Relaxed point defects in BGaP2 (I-42d)

Each is one defect in a periodic cell, named by the atoms that it adds and removes. Nearby atoms may have rearranged, and its site needn't be the most stable one. Unless it was free, the lattice is the bulk crystal's, which may come from another functional.

One interstitial P atom (B16Ga16P33, charge -3), loosely relaxed in r2SCAN+rVV10:
65
Lattice="-10.0605 0 0 0 -10.0605 0 -5.0303 -5.0303 9.715" pbc="T T T"
B -5.066 -9.978 0.034
Ga -7.473 -7.566 0.046
Ga -2.524 -7.541 0.006
Ga -7.57 -2.517 0.008
B -9.96 -9.975 0.068
B -5.096 -5.067 0.083
P -9.249 -3.722 1.078
P -4.064 -8.771 1.244
P -0.947 -6.333 1.217
P -6.017 -1.252 1.23
P -9.017 -8.739 1.265
P -6.038 -6.311 1.276
P -4.154 -3.785 1.289
P -0.836 -1.101 1.352
Ga -7.637 -4.967 2.346
Ga -2.535 -10.067 2.423
Ga -2.466 -4.971 2.377
Ga -7.52 -10.051 2.478
B -10.046 -7.547 2.48
B -5.002 -7.532 2.484
B -5.058 -2.522 2.49
B -9.991 -2.446 2.506
P -3.717 -6.554 3.646
P -11.286 -3.455 3.649
P -6.323 -3.529 3.641
P -8.738 -11.615 3.698
P -3.767 -11.6 3.654
P -11.32 -8.524 3.668
P -6.257 -8.51 3.69
P -8.785 -6.546 3.671
Ga -10.016 -10.062 4.842
B -12.555 -12.576 4.87
Ga -5.001 -10.059 4.911
B -12.546 -7.537 4.897
B -7.532 -7.544 4.896
Ga -5.023 -5.057 4.853
Ga -10.041 -5.019 4.891
B -7.521 -2.568 4.871
P -6.559 -11.375 6.046
P -11.567 -11.303 6.067
P -8.494 -8.828 6.06
P -3.484 -8.775 6.115
P -11.568 -6.295 6.109
P -6.57 -6.279 6.126
P -3.462 -3.803 6.052
P -8.504 -3.75 6.099
Ga -10.046 -12.56 7.333
Ga -4.991 -12.617 7.271
B -12.556 -10.083 7.299
B -7.571 -10.134 7.286
Ga -10.009 -7.583 7.325
B -12.516 -5.004 7.311
B -7.53 -4.979 7.335
Ga -5.052 -7.494 7.41
P -5.957 -9.567 8.179
P -11.322 -14.074 8.522
P -6.249 -14.094 8.544
P -13.703 -11.178 8.473
P -11.344 -9.109 8.527
P -13.778 -5.934 8.505
P -8.917 -5.783 8.451
P -8.832 -11.001 8.554
Ga -8.288 -7.842 9.172
P -6.152 -7.718 9.559
B -14.967 -10.314 9.659

One interstitial P atom (B16Ga16P33, charge +2, atomic moments summing to 0.6 μB), loosely relaxed in r2SCAN+rVV10:
65
Lattice="-10.0605 0 0 0 -10.0605 0 -5.0303 -5.0303 9.715" pbc="T T T"
B -10.046 -5.005 0.01
B -5.021 -5.026 0.012
P -0.585 -9.172 0.871
P -4.049 -8.782 1.193
P -5.983 -6.266 1.219
P -0.935 -6.226 1.245
P -9.042 -3.77 1.205
P -4.075 -3.756 1.213
P -1.003 -1.404 1.152
P -5.994 -1.253 1.199
P -8.829 -8.484 1.585
B -5.019 -7.534 2.427
Ga -7.512 -5.003 2.436
Ga -2.546 -5.02 2.413
B -10.016 -2.548 2.424
B -5.023 -2.499 2.434
Ga -7.461 -10.115 2.503
Ga -2.53 -10.007 2.46
B -10.016 -7.31 2.645
P -8.813 -11.585 3.637
P -3.76 -11.596 3.637
P -3.774 -6.557 3.642
P -11.34 -3.476 3.612
P -6.29 -3.462 3.643
P -11.298 -8.45 3.704
P -6.261 -8.503 3.661
P -8.75 -6.409 3.791
B -12.563 -12.56 4.848
Ga -5.019 -10.061 4.846
Ga -5.035 -5.009 4.838
B -7.555 -12.559 4.851
Ga -10.055 -10.038 4.863
B -7.53 -7.544 4.869
B -2.535 -7.529 4.878
Ga -10.114 -4.948 4.896
P -6.571 -6.278 6.049
P -3.475 -3.768 6.042
P -11.597 -11.298 6.066
P -6.575 -11.296 6.061
P -8.509 -8.797 6.069
P -3.483 -8.829 6.053
P -11.604 -6.265 6.064
P -8.573 -3.705 6.054
B -7.705 -5.079 7.145
Ga -5.028 -12.582 7.223
Ga -5.044 -7.601 7.214
Ga -10.082 -12.541 7.31
B -12.59 -10.081 7.288
B -7.543 -10.051 7.291
Ga -10.102 -7.578 7.251
B -12.568 -5.011 7.255
P -6.372 -14.233 8.233
P -13.771 -6.098 8.393
P -11.342 -14.107 8.508
P -13.872 -11.045 8.498
P -8.793 -11.023 8.507
P -11.317 -9.114 8.49
P -6.279 -9.079 8.498
P -8.883 -6.006 8.454
B -5.25 -5.431 9.255
Ga -7.657 -7.578 9.616
B -10.074 -15.077 9.712
Ga -7.497 -12.587 9.691
Ga -12.523 -12.501 9.679
Ga -12.541 -7.565 9.711

One interstitial P atom (B16Ga16P33, charge -2, atomic moments summing to 0.5 μB), loosely relaxed in r2SCAN+rVV10:
65
Lattice="-10.0605 0 0 0 -10.0605 0 -5.0303 -5.0303 9.715" pbc="T T T"
B -5.075 -10.001 0.03
Ga -7.475 -7.552 0.034
Ga -2.508 -7.557 0.009
Ga -7.565 -2.52 0.001
B -9.943 -9.966 0.068
B -5.082 -5.084 0.054
P -9.226 -3.727 1.105
P -4.063 -8.783 1.238
P -0.941 -6.34 1.224
P -6.02 -1.259 1.226
P -9.005 -8.73 1.261
P -6.031 -6.309 1.262
P -4.146 -3.808 1.254
P -0.792 -1.06 1.403
Ga -2.539 -10.062 2.438
Ga -7.623 -4.982 2.354
Ga -2.459 -4.978 2.37
Ga -7.515 -10.048 2.472
B -10.045 -7.553 2.483
B -5.01 -7.535 2.47
B -5.053 -2.524 2.469
B -9.978 -2.445 2.528
P -3.726 -6.554 3.632
P -11.291 -3.454 3.648
P -6.309 -3.533 3.638
P -8.723 -11.606 3.71
P -3.777 -11.605 3.654
P -11.323 -8.525 3.675
P -6.26 -8.513 3.691
P -8.783 -6.555 3.67
B -12.562 -12.578 4.866
Ga -10.028 -10.065 4.858
Ga -5.012 -10.058 4.917
B -12.561 -7.534 4.885
B -7.53 -7.548 4.9
Ga -5.022 -5.059 4.852
Ga -10.043 -5.02 4.874
B -7.502 -2.566 4.872
P -6.558 -11.377 6.06
P -11.577 -11.31 6.069
P -8.504 -8.827 6.089
P -3.492 -8.774 6.116
P -11.59 -6.28 6.081
P -6.563 -6.288 6.118
P -8.497 -3.762 6.086
P -3.467 -3.799 6.053
Ga -10.054 -12.578 7.305
Ga -4.998 -12.621 7.277
B -7.58 -10.154 7.291
B -12.557 -10.077 7.293
Ga -10.065 -7.569 7.276
B -12.516 -4.998 7.306
B -7.528 -5.005 7.319
Ga -5.059 -7.5 7.409
P -6.029 -9.521 8.247
P -8.959 -5.823 8.404
P -11.319 -14.074 8.517
P -6.248 -14.12 8.543
P -13.727 -11.16 8.476
P -8.836 -11.052 8.539
P -11.328 -9.106 8.52
P -13.774 -5.936 8.498
Ga -8.22 -7.76 9.254
P -6.114 -7.632 9.606
B -14.98 -10.292 9.675

One interstitial Ga atom (B16Ga17P32, charge +3), loosely relaxed in r2SCAN+rVV10:
65
Lattice="-10.0605 0 0 0 -10.0605 0 -5.0303 -5.0303 9.715" pbc="T T T"
B -10.05 -10.053 0.009
B -5.031 -0.009 0.008
Ga -2.51 -5.039 0.301
P -9.076 -8.791 1.216
P -4.066 -8.812 1.221
P -0.872 -6.398 1.219
P -6.01 -6.285 1.209
P -9.071 -3.766 1.21
P -4.147 -3.648 1.2
P -6.005 -1.264 1.213
P -0.956 -1.243 1.219
Ga -7.545 -10.064 2.425
Ga -2.518 -10.068 2.43
B -5.032 -7.546 2.414
Ga -7.546 -5.034 2.418
B -10.051 -2.519 2.414
B -10.023 -7.62 2.529
B -5.058 -2.459 2.52
Ga -2.512 -5.033 2.723
P -8.795 -11.606 3.625
P -6.295 -8.519 3.626
P -3.757 -11.582 3.674
P -11.339 -8.551 3.672
P -8.783 -6.57 3.654
P -3.808 -6.619 3.678
P -6.309 -3.501 3.655
P -11.283 -3.444 3.678
Ga -10.049 -10.08 4.845
Ga -5.033 -10.039 4.844
B -7.527 -7.548 4.849
B -7.55 -2.52 4.846
B -12.567 -12.566 4.887
B -12.578 -7.563 4.89
Ga -10.045 -5.042 4.862
Ga -5.034 -5.013 4.866
P -6.563 -11.321 6.03
P -8.524 -8.793 6.03
P -11.591 -11.296 6.083
P -3.498 -8.82 6.089
P -11.606 -6.276 6.069
P -6.583 -6.278 6.059
P -8.505 -3.775 6.058
P -3.479 -3.779 6.072
Ga -10.124 -12.685 7.224
Ga -5.026 -12.574 7.247
B -7.547 -10.064 7.185
Ga -10.067 -7.551 7.245
Ga -4.976 -7.441 7.231
B -12.574 -10.064 7.295
B -12.573 -5.034 7.296
B -7.546 -5.032 7.271
P -8.859 -11.037 8.418
P -6.246 -9.087 8.414
P -11.332 -14.139 8.52
P -6.248 -14.144 8.452
P -13.81 -11.069 8.477
P -11.345 -9.055 8.473
P -13.823 -5.988 8.521
P -8.846 -5.975 8.45
Ga -7.532 -12.73 9.684
Ga -12.563 -12.578 9.712
B -14.993 -10.096 9.709
B -10.148 -10.028 9.701
Ga -12.576 -7.537 9.71
Ga -7.547 -7.385 9.674

One interstitial Ga atom (B16Ga17P32, charge +1), loosely relaxed in r2SCAN+rVV10:
65
Lattice="-10.0605 0 0 0 -10.0605 0 -5.0303 -5.0303 9.715" pbc="T T T"
B -5.045 -10.029 0.014
Ga -7.528 -7.548 0.003
B -5.034 -5.05 0.015
P -9.069 -8.784 1.209
P -4.055 -8.795 1.213
P -5.996 -6.309 1.22
P -8.956 -3.752 1.212
P -4.094 -3.773 1.221
Ga -1.359 -3.791 1.228
P -5.992 -1.238 1.209
P -0.947 -1.186 1.184
P -0.986 -6.342 1.256
Ga -7.544 -10.056 2.415
Ga -2.524 -10.061 2.418
B -5.061 -7.598 2.434
B -5.038 -2.509 2.437
B -10.045 -7.577 2.462
Ga -7.5 -5.067 2.455
B -9.996 -2.465 2.47
Ga -2.673 -5.155 2.646
P -3.763 -11.603 3.638
P -11.328 -8.543 3.645
P -6.312 -8.55 3.647
P -8.793 -6.581 3.648
P -6.288 -3.489 3.643
P -8.761 -11.562 3.661
P -3.881 -6.698 3.734
P -11.307 -3.489 3.725
B -12.578 -12.566 4.886
B -7.524 -12.572 4.858
Ga -10.06 -10.055 4.862
Ga -5.021 -10.064 4.855
B -12.574 -7.594 4.878
B -7.539 -7.551 4.869
Ga -10.034 -5.054 4.879
Ga -5.053 -5.023 4.877
P -11.587 -11.305 6.075
P -6.563 -11.318 6.056
P -8.521 -8.801 6.072
P -3.472 -8.83 6.085
P -11.614 -6.29 6.057
P -6.586 -6.269 6.081
P -8.506 -3.756 6.056
P -3.485 -3.787 6.065
Ga -5.002 -7.518 7.24
Ga -10.056 -12.578 7.273
Ga -5.034 -12.59 7.253
B -12.551 -10.071 7.297
B -7.552 -10.08 7.265
Ga -10.085 -7.56 7.252
B -12.567 -5.032 7.287
B -7.546 -4.997 7.283
P -6.26 -9.089 8.392
P -8.894 -5.915 8.427
P -11.321 -14.101 8.494
P -6.278 -14.097 8.495
P -13.81 -11.08 8.467
P -8.807 -11.04 8.5
P -11.304 -9.098 8.502
P -13.832 -5.994 8.492
Ga -7.654 -7.433 9.534
B -15.057 -15.045 9.701
Ga -7.555 -12.58 9.708
B -15.031 -10.108 9.678
Ga -12.515 -7.504 9.67

One interstitial Ga atom (B16Ga17P32, charge +2, atomic moments summing to 0.6 μB), loosely relaxed in r2SCAN+rVV10:
65
Lattice="-10.0605 0 0 0 -10.0605 0 -5.0303 -5.0303 9.715" pbc="T T T"
B -5.045 -10.029 0.015
Ga -7.532 -7.549 0.002
B -5.027 -5.05 0.007
P -9.076 -8.792 1.211
P -4.052 -8.792 1.214
P -5.993 -6.308 1.216
P -0.965 -6.345 1.232
P -8.945 -3.759 1.22
P -4.077 -3.766 1.215
Ga -1.341 -3.78 1.213
P -5.991 -1.244 1.211
P -0.954 -1.206 1.203
Ga -7.543 -10.06 2.416
Ga -2.537 -10.059 2.431
B -5.054 -7.587 2.433
B -5.028 -2.505 2.439
B -10.041 -7.575 2.466
Ga -7.494 -5.079 2.467
B -9.989 -2.475 2.472
Ga -2.661 -5.164 2.61
P -3.769 -11.599 3.645
P -11.328 -8.537 3.647
P -6.308 -8.544 3.647
P -6.286 -3.488 3.641
P -8.764 -11.569 3.669
P -3.865 -6.678 3.727
P -8.788 -6.588 3.651
P -11.312 -3.496 3.722
B -7.526 -12.574 4.86
B -2.529 -12.561 4.883
Ga -10.062 -10.055 4.863
Ga -5.028 -10.063 4.858
B -12.574 -7.585 4.882
B -7.535 -7.554 4.871
Ga -10.027 -5.067 4.878
Ga -5.051 -5.017 4.88
P -11.593 -11.304 6.074
P -6.564 -11.316 6.064
P -8.519 -8.804 6.071
P -3.481 -8.829 6.086
P -11.615 -6.287 6.062
P -6.584 -6.271 6.08
P -8.512 -3.757 6.056
P -3.487 -3.782 6.069
Ga -10.087 -7.563 7.246
Ga -5 -7.507 7.246
Ga -10.062 -12.576 7.269
Ga -5.038 -12.588 7.261
B -12.557 -10.068 7.295
B -7.561 -10.082 7.271
B -12.568 -5.029 7.288
B -7.546 -4.998 7.278
P -6.267 -9.088 8.409
P -8.901 -5.91 8.42
P -11.321 -14.102 8.494
P -6.283 -14.105 8.498
P -13.81 -11.075 8.47
P -8.813 -11.041 8.497
P -11.304 -9.095 8.502
P -13.832 -5.993 8.494
Ga -7.672 -7.419 9.525
B -15.068 -15.065 9.698
Ga -7.562 -12.579 9.695
B -15.019 -10.111 9.684
Ga -12.516 -7.499 9.664

One interstitial B atom (B17Ga16P32, charge +3), loosely relaxed in r2SCAN+rVV10:
65
Lattice="-10.0605 0 0 0 -10.0605 0 -5.0303 -5.0303 9.715" pbc="T T T"
B -10.077 -10.039 0.043
Ga -7.489 -7.608 0.031
B -5.071 -5.013 0.009
Ga -7.612 -2.519 0.006
B -5.041 -0.015 0.008
Ga -2.532 -2.429 0.101
B -0.661 -4.531 0.742
P -0.925 -6.436 1.136
P -9.073 -8.787 1.232
P -4.108 -8.799 1.244
P -6.042 -6.254 1.222
P -4.109 -3.729 1.203
P -6.036 -1.266 1.221
P -0.983 -1.187 1.289
P -9.193 -3.611 1.427
Ga -7.51 -10.024 2.446
B -5.037 -7.496 2.428
Ga -2.502 -4.882 2.395
Ga -2.564 -10.021 2.464
B -10.011 -7.555 2.486
Ga -7.59 -5.014 2.455
B -5.056 -2.496 2.456
B -10.064 -2.325 2.604
P -3.735 -6.526 3.595
P -3.796 -11.589 3.664
P -8.762 -11.495 3.731
P -11.335 -8.497 3.661
P -6.285 -8.479 3.666
P -8.804 -6.549 3.689
P -6.324 -3.467 3.651
P -11.3 -3.421 3.704
Ga -5.033 -5.012 4.817
B -2.536 -12.564 4.877
B -7.543 -12.546 4.893
Ga -10.045 -9.989 4.887
Ga -5.045 -10.038 4.855
B -12.573 -7.493 4.859
B -7.54 -7.525 4.893
Ga -10.059 -5.005 4.888
P -11.566 -11.297 6.036
P -6.573 -11.289 6.096
P -8.528 -8.764 6.123
P -3.503 -8.787 6.053
P -11.613 -6.259 6.089
P -6.551 -6.272 6.082
P -8.516 -3.758 6.091
P -3.491 -3.789 6.063
Ga -5.087 -12.664 7.216
B -12.528 -10.039 7.192
Ga -10.086 -12.587 7.277
B -7.616 -10.094 7.3
Ga -10.094 -7.522 7.306
Ga -5.007 -7.512 7.291
B -12.59 -5.034 7.306
B -7.532 -5.02 7.291
P -13.669 -11.17 8.353
P -11.309 -14.143 8.498
P -6.302 -14.117 8.529
P -8.872 -11.031 8.521
P -6.277 -9.159 8.504
P -11.37 -9.08 8.516
P -13.869 -5.986 8.538
P -8.804 -6.001 8.493
B -5.077 -10.57 9.235
Ga -7.66 -12.619 9.662

One interstitial B atom (B17Ga16P32, charge +1), loosely relaxed in r2SCAN+rVV10:
65
Lattice="-10.0605 0 0 0 -10.0605 0 -5.0303 -5.0303 9.715" pbc="T T T"
B -10.077 -10.034 0.036
Ga -7.5 -7.583 0.006
B -5.073 -5.005 0.02
Ga -7.632 -2.516 0.032
B -5.051 -0.03 0.015
Ga -2.492 -2.48 0.069
B -0.586 -4.509 0.721
P -0.955 -6.479 1.076
P -9.053 -8.797 1.226
P -4.124 -8.803 1.232
P -6.047 -6.252 1.224
P -4.087 -3.732 1.209
P -6.044 -1.275 1.222
P -0.984 -1.187 1.285
P -9.199 -3.567 1.461
Ga -2.43 -4.882 2.345
Ga -7.511 -10.027 2.449
Ga -2.567 -10.022 2.449
B -5.035 -7.499 2.437
Ga -7.603 -4.997 2.448
B -5.053 -2.501 2.45
B -10.026 -7.565 2.451
B -10.057 -2.3 2.633
P -11.328 -8.506 3.647
P -3.696 -6.523 3.568
P -3.801 -11.581 3.663
P -6.292 -8.474 3.666
P -8.821 -6.547 3.665
P -6.316 -3.472 3.656
P -11.31 -3.392 3.713
P -8.754 -11.466 3.755
Ga -5.019 -5.046 4.796
B -2.552 -12.556 4.891
B -7.537 -12.545 4.903
Ga -10.057 -9.988 4.904
Ga -5.051 -10.033 4.867
B -12.566 -7.51 4.853
B -7.561 -7.532 4.89
Ga -10.07 -4.994 4.877
P -3.508 -3.82 6.034
P -11.588 -11.29 6.053
P -6.577 -11.287 6.11
P -8.546 -8.757 6.128
P -3.486 -8.787 6.056
P -11.602 -6.263 6.084
P -6.555 -6.281 6.076
P -8.513 -3.762 6.088
Ga -5.045 -12.649 7.206
Ga -10.093 -12.586 7.269
B -7.623 -10.07 7.319
B -12.534 -10.033 7.25
Ga -5.017 -7.551 7.292
Ga -10.086 -7.512 7.33
B -12.598 -5.04 7.299
B -7.531 -5.023 7.301
P -13.704 -11.193 8.322
P -11.314 -14.144 8.494
P -6.299 -14.099 8.517
P -8.887 -11.025 8.513
P -6.292 -9.156 8.496
P -11.365 -9.054 8.531
P -13.877 -5.996 8.522
P -8.791 -6.002 8.516
B -5.058 -10.589 9.349
Ga -7.685 -12.62 9.67

One interstitial B atom (B17Ga16P32, charge +2, atomic moments summing to 0.6 μB), loosely relaxed in r2SCAN+rVV10:
65
Lattice="-10.0605 0 0 0 -10.0605 0 -5.0303 -5.0303 9.715" pbc="T T T"
B -10.076 -10.033 0.039
Ga -7.494 -7.596 0.02
B -5.071 -5.01 0.015
Ga -7.614 -2.514 0.015
B -5.042 -0.021 0.013
Ga -2.513 -2.451 0.088
B -0.619 -4.507 0.713
P -0.949 -6.435 1.122
P -9.067 -8.787 1.23
P -4.111 -8.798 1.237
P -6.041 -6.255 1.223
P -4.096 -3.731 1.206
P -6.038 -1.267 1.222
P -0.982 -1.186 1.285
P -9.187 -3.589 1.436
Ga -7.515 -10.026 2.446
B -5.038 -7.503 2.435
Ga -2.493 -4.892 2.396
Ga -2.564 -10.021 2.457
B -10.02 -7.555 2.472
Ga -7.593 -5.008 2.452
B -5.053 -2.497 2.452
B -10.062 -2.32 2.612
P -3.723 -6.535 3.591
P -3.797 -11.584 3.663
P -8.76 -11.485 3.739
P -11.332 -8.5 3.656
P -6.292 -8.479 3.665
P -8.811 -6.547 3.679
P -6.318 -3.469 3.653
P -11.307 -3.413 3.705
Ga -5.028 -5.03 4.81
B -2.543 -12.561 4.884
B -7.54 -12.546 4.897
Ga -10.052 -9.992 4.896
Ga -5.048 -10.035 4.86
B -12.569 -7.507 4.863
B -7.55 -7.53 4.892
Ga -10.066 -5.001 4.884
P -11.579 -11.293 6.046
P -3.496 -3.809 6.046
P -6.573 -11.288 6.101
P -8.535 -8.762 6.124
P -3.495 -8.791 6.057
P -11.606 -6.262 6.088
P -6.555 -6.274 6.079
P -8.515 -3.76 6.089
Ga -5.063 -12.661 7.206
B -12.533 -10.038 7.226
Ga -10.089 -12.586 7.272
B -7.616 -10.083 7.31
Ga -10.089 -7.521 7.318
Ga -5.007 -7.524 7.287
B -12.592 -5.037 7.304
B -7.533 -5.021 7.298
P -13.693 -11.191 8.335
P -11.309 -14.142 8.496
P -6.299 -14.106 8.521
P -8.879 -11.026 8.514
P -11.363 -9.067 8.522
P -6.28 -9.149 8.492
P -13.871 -5.988 8.531
P -8.798 -6.002 8.502
B -5.074 -10.584 9.289
Ga -7.67 -12.615 9.661

P in place of one Ga atom (B16Ga15P33, charge +1, atomic moments summing to 0.4 μB), relaxed in r2SCAN+rVV10:
64
Lattice="-10.0605 0 0 0 -10.0605 0 -5.0303 -5.0303 9.715" pbc="T T T"
B -10.059 -5.03 0.017
B -5.03 -0.002 0.005
B 0 0 0.001
P -9.077 -8.796 1.202
P -4.04 -8.788 1.211
P -5.997 -6.284 1.21
P -0.98 -6.32 1.226
P -4.067 -3.768 1.209
P -9.086 -3.737 1.229
P -6.024 -1.266 1.211
P -0.985 -1.255 1.204
Ga -2.531 -10.099 2.423
Ga -7.54 -10.026 2.419
B -5.011 -7.54 2.427
Ga -7.549 -5.025 2.407
Ga -2.523 -5.04 2.403
B -5.052 -2.524 2.427
B -10.029 -7.585 2.459
B -10.093 -2.483 2.458
P -3.797 -11.616 3.631
P -6.275 -8.507 3.631
P -8.789 -6.562 3.631
P -3.737 -6.589 3.637
P -11.344 -3.502 3.63
P -6.331 -3.474 3.639
P -8.843 -11.537 3.683
P -11.285 -8.593 3.692
Ga -5.031 -10.057 4.842
B -7.508 -7.506 4.827
Ga -10.061 -5.027 4.836
B -2.556 -2.556 4.826
B -7.565 -12.551 4.901
P -10.055 -10.068 4.947
B -12.555 -7.573 4.902
Ga -5.028 -5.031 4.866
P -11.654 -11.365 6.015
P -8.474 -8.742 6.023
P -6.566 -11.296 6.076
P -3.5 -8.814 6.076
P -11.594 -6.272 6.07
P -6.561 -6.278 6.069
P -8.531 -3.78 6.071
P -3.505 -3.775 6.071
Ga -10.065 -12.581 7.268
Ga -5.035 -12.574 7.282
B -12.57 -10.066 7.264
B -7.556 -10.056 7.271
Ga -10.069 -7.538 7.269
Ga -5.037 -7.545 7.282
B -12.581 -5.03 7.288
B -7.544 -5.034 7.288
P -11.321 -14.108 8.493
P -6.284 -14.117 8.492
P -13.831 -11.036 8.494
P -8.822 -11.029 8.475
P -11.312 -9.091 8.474
P -6.297 -9.082 8.497
P -13.848 -6.005 8.493
P -8.811 -6.015 8.493
Ga -12.566 -12.564 9.707
Ga -7.545 -12.571 9.684
B -10.061 -10.061 9.706
Ga -12.58 -7.545 9.687
Ga -7.555 -7.548 9.709

P in place of one B atom (B15Ga16P33, charge +2), relaxed in r2SCAN+rVV10:
64
Lattice="-10.0605 0 0 0 -10.0605 0 -5.0303 -5.0303 9.715" pbc="T T T"
Ga -2.556 -7.493 0.023
B -10.06 -5.032 0.01
B -5.03 -5.03 0.005
Ga -7.504 -2.564 0.03
B -5.03 -0.001 0
P -4.063 -8.792 1.208
P -5.996 -6.283 1.216
P -0.981 -6.283 1.215
P -9.082 -3.775 1.218
P -4.065 -3.771 1.217
P -5.997 -1.261 1.21
P -8.987 -8.696 1.324
P -1.071 -1.364 1.329
B -5.032 -7.548 2.433
Ga -7.538 -5.035 2.423
Ga -2.533 -5.034 2.423
B -5.03 -2.519 2.434
Ga -7.504 -10.107 2.473
Ga -2.567 -10.021 2.469
B -10.087 -7.509 2.469
B -10.032 -2.563 2.476
P -3.779 -11.607 3.648
P -6.293 -8.515 3.647
P -3.774 -6.574 3.639
P -6.299 -3.49 3.638
P -8.805 -11.607 3.66
P -11.328 -8.517 3.656
P -8.794 -6.557 3.651
P -11.339 -3.506 3.652
Ga -5.032 -10.057 4.845
Ga -10.06 -5.028 4.845
Ga -5.03 -5.026 4.832
B -12.572 -12.571 4.861
Ga -10.062 -10.057 4.861
B -7.549 -7.551 4.861
B -2.52 -7.542 4.862
B -7.538 -2.519 4.864
P -11.605 -11.306 6.069
P -6.578 -11.297 6.062
P -8.52 -8.808 6.069
P -3.486 -8.814 6.059
P -11.586 -6.285 6.055
P -6.575 -6.273 6.051
P -8.539 -3.766 6.055
P -3.487 -3.78 6.052
Ga -4.994 -12.528 7.221
Ga -5.079 -7.596 7.223
B -7.59 -5.056 7.249
Ga -10.07 -12.568 7.27
B -12.577 -10.063 7.291
B -7.549 -10.063 7.292
Ga -10.063 -7.556 7.27
B -12.535 -5.011 7.251
P -6.395 -14.014 8.378
P -13.742 -6.109 8.389
P -11.309 -14.115 8.494
P -13.846 -11.029 8.502
P -8.826 -11.027 8.491
P -11.307 -9.096 8.488
P -6.288 -9.095 8.503
P -8.823 -6.007 8.495
Ga -12.526 -12.534 9.67
Ga -7.594 -7.579 9.672
P -5.034 -5.032 9.711

Ga in place of one P atom (B16Ga17P31, charge -2), relaxed in r2SCAN+rVV10:
64
Lattice="-10.0605 0 0 0 -10.0605 0 -5.0303 -5.0303 9.715" pbc="T T T"
Ga -7.564 -7.567 0.048
B -10.046 -5.045 0.002
B -5.015 -5.024 0.012
Ga -7.537 -2.493 0.002
Ga -2.519 -2.532 0.009
B -5.023 -0.01 0.005
Ga -9.2 -8.781 1.205
P -4.044 -8.795 1.216
P -5.988 -6.291 1.191
P -0.971 -6.289 1.229
P -9.075 -3.766 1.213
P -4.063 -3.758 1.218
P -5.995 -1.26 1.235
P -0.984 -1.281 1.193
Ga -7.575 -10.024 2.354
Ga -2.488 -10.049 2.422
B -5.021 -7.539 2.437
Ga -7.54 -5.054 2.41
Ga -2.516 -5.021 2.387
B -10.053 -2.516 2.44
B -5.02 -2.519 2.428
B -10.123 -7.467 2.529
P -8.767 -11.608 3.639
P -3.761 -11.597 3.634
P -6.288 -8.526 3.641
P -3.759 -6.557 3.637
P -11.328 -3.496 3.64
P -6.297 -3.496 3.639
P -11.343 -8.476 3.668
P -8.816 -6.545 3.663
Ga -10.048 -10.055 4.81
Ga -5.032 -10.056 4.833
Ga -5.026 -5.026 4.845
B -12.569 -12.574 4.867
B -7.539 -7.543 4.853
B -2.539 -7.544 4.883
Ga -10.053 -5.01 4.865
B -7.546 -2.532 4.871
P -11.585 -11.297 6.067
P -6.556 -11.321 6.072
P -8.519 -8.81 6.062
P -3.501 -8.814 6.059
P -11.604 -6.275 6.075
P -6.572 -6.281 6.065
P -8.528 -3.765 6.081
P -3.489 -3.777 6.077
Ga -10.068 -12.577 7.291
Ga -5.024 -12.588 7.315
B -7.539 -10.072 7.288
B -12.575 -10.044 7.278
Ga -5.028 -7.565 7.265
Ga -10.064 -7.55 7.276
B -12.571 -5.037 7.307
B -7.565 -5.031 7.274
P -6.299 -14.167 8.481
P -11.306 -14.108 8.501
P -13.804 -11.034 8.492
P -8.801 -11.042 8.509
P -11.314 -9.079 8.501
P -6.284 -9.091 8.502
P -13.858 -6.033 8.483
P -8.809 -6.021 8.5
B -5.091 -5.115 9.643
Ga -7.513 -12.592 9.71

Ga in place of one P atom (B16Ga17P31, charge -1, atomic moments summing to 0.6 μB), relaxed in r2SCAN+rVV10:
64
Lattice="-10.0605 0 0 0 -10.0605 0 -5.0303 -5.0303 9.715" pbc="T T T"
Ga -7.476 -7.594 0.042
B -10.059 -5.045 0.02
B -5.02 -5.031 0.013
B -5.008 -0.016 0
Ga -9.255 -8.822 1.227
P -4.044 -8.793 1.215
P -5.984 -6.288 1.23
P -0.994 -6.278 1.237
P -9.077 -3.761 1.213
P -4.058 -3.761 1.22
P -5.981 -1.27 1.217
P -0.985 -1.265 1.184
Ga -7.495 -9.994 2.345
Ga -2.494 -10.046 2.421
Ga -7.549 -5.038 2.426
Ga -2.521 -5.013 2.412
B -10.053 -2.5 2.424
B -5.017 -2.519 2.427
B -10.124 -7.456 2.522
B -5.006 -7.54 2.453
P -8.776 -11.565 3.608
P -3.759 -11.596 3.632
P -11.323 -3.48 3.635
P -6.295 -3.484 3.639
P -11.345 -8.48 3.666
P -6.271 -8.516 3.66
P -3.754 -6.559 3.656
P -8.817 -6.542 3.666
Ga -5.023 -10.064 4.844
Ga -10.057 -10.045 4.824
Ga -5.031 -5.023 4.849
B -12.568 -12.571 4.863
B -7.548 -12.564 4.851
B -12.59 -7.552 4.897
B -7.544 -7.542 4.857
Ga -10.062 -5.007 4.857
P -11.589 -11.304 6.071
P -6.561 -11.312 6.07
P -8.52 -8.81 6.068
P -3.496 -8.836 6.082
P -11.6 -6.277 6.077
P -6.576 -6.28 6.062
P -8.535 -3.754 6.06
P -3.486 -3.773 6.072
Ga -10.062 -12.571 7.283
Ga -5.042 -12.599 7.293
B -12.572 -10.081 7.308
B -7.542 -10.069 7.291
Ga -10.07 -7.558 7.28
Ga -5.033 -7.57 7.257
B -12.576 -5.041 7.295
B -7.572 -5.028 7.257
P -6.318 -14.158 8.462
P -11.296 -14.132 8.491
P -13.836 -11.08 8.535
P -8.805 -11.044 8.511
P -11.319 -9.091 8.511
P -6.282 -9.093 8.502
P -13.858 -6.037 8.465
P -8.807 -6.02 8.488
B -5.097 -5.106 9.599
Ga -7.521 -12.589 9.71
Ga -7.551 -7.562 9.713
Ga -12.574 -7.526 9.71
